Relaxed crystal structures

Ca4Nb2O9 (P-3c1), relaxed in HSE06:
{"group": "P-3c1", "cell": {"a": 5.62, "c": 14.729}, "sites": [["Ca", "4d", "1/3", "2/3", 0.025], ["Ca", "4d", "1/3", "2/3", 0.3043], ["Nb", "4c", 0, 0, 0.1464], ["O", "6f", 0.2614, 0, 0.25], ["O", "12g", 0.0397, 0.3215, 0.9104]]}
